Relaxed point defects in SnIn8Hg2S13Se3 (R3m)

Each is one defect in a periodic cell, named by the atoms that it adds and removes. Nearby atoms may have rearranged, and its site needn't be the most stable one. Unless it was free, the lattice is the bulk crystal's, which may come from another functional.

One interstitial Ag atom (AgHg6In24S39Se9Sn3), relaxed in r2SCAN with the lattice free:
82
Lattice="0 13.3977 0.002 -11.6095 -33.4943 -0.0049 0 -17.8617 12.6848" pbc="T T T"
In -11.568 -24.571 0.734
In -7.713 -17.895 0.737
In -3.859 -11.173 0.735
S -11.573 -35.58 1.585
S -9.499 -25.765 1.588
S -9.785 -19.089 1.585
S -7.713 -15.509 1.603
S -5.928 -12.368 1.59
S -3.854 -8.785 1.589
S -5.642 -5.691 1.587
S -2.027 -5.665 1.601
S -1.79 1.034 1.602
S -11.576 -29.04 1.733
S -3.851 -2.245 1.737
S -7.713 -22.352 1.899
In -11.569 -31.182 3.139
In -9.727 -27.961 3.148
In -1.829 -7.885 3.142
In -3.858 -4.386 3.143
In -1.988 -1.186 3.143
In -7.713 -24.564 3.232
In -9.63 -21.242 3.222
In -5.796 -21.242 3.222
In -5.7 -14.564 3.15
S -7.713 -26.847 4.471
S -3.812 -6.697 4.451
S -0.004 0.002 4.452
S -9.787 -30.076 4.697
S -11.586 -26.972 4.696
S -9.513 -23.383 4.725
S -5.914 -23.383 4.725
S -7.713 -20.277 4.721
S -5.64 -16.678 4.699
S -3.84 -13.575 4.698
S -1.758 -9.981 4.696
S -2.059 -3.282 4.697
Hg -11.606 -37.979 5.573
Hg -7.713 -17.873 5.575
Hg -3.821 -11.183 5.577
In -11.573 -29.037 6.345
In -3.853 -15.639 6.346
In -7.713 -22.355 6.367
Hg -11.585 -33.507 7.077
Hg -7.713 -26.811 7.146
Hg -3.842 -20.109 7.079
S -11.607 -44.488 7.966
S -9.479 -34.693 7.975
S -9.826 -28.027 8.004
S -7.713 -24.377 8.014
S -5.947 -21.295 7.977
S -3.82 -17.693 7.97
S -5.601 -14.63 8.006
S -2.056 -14.644 7.969
S -1.761 -7.945 7.97
S -11.59 -37.971 8.09
S -7.713 -31.281 8.091
S -3.836 -11.176 8.094
In -9.709 -36.808 9.494
In -7.713 -33.462 9.54
In -9.661 -30.234 9.491
In -5.717 -23.41 9.496
In -5.765 -16.836 9.493
In -1.871 -16.785 9.538
In -3.769 -13.387 9.492
In -1.946 -10.086 9.539
In -0.048 -6.688 9.493
S -11.573 -42.435 10.935
S -7.713 -35.752 10.938
S -3.853 -15.64 10.939
Se -7.713 -29.14 11.049
Se -11.602 -49.093 11.102
Se -9.738 -39.041 11.051
Se -9.678 -32.427 11.106
Se -5.689 -25.643 11.053
Se -3.824 -22.297 11.106
Se -5.749 -19.029 11.108
Se -1.956 -19.004 11.106
Se -1.86 -12.305 11.107
Ag -7.713 -26.807 12.17
Sn -7.713 -31.356 12.499
Sn -3.768 -24.534 12.498
Sn -0.049 -4.438 12.501
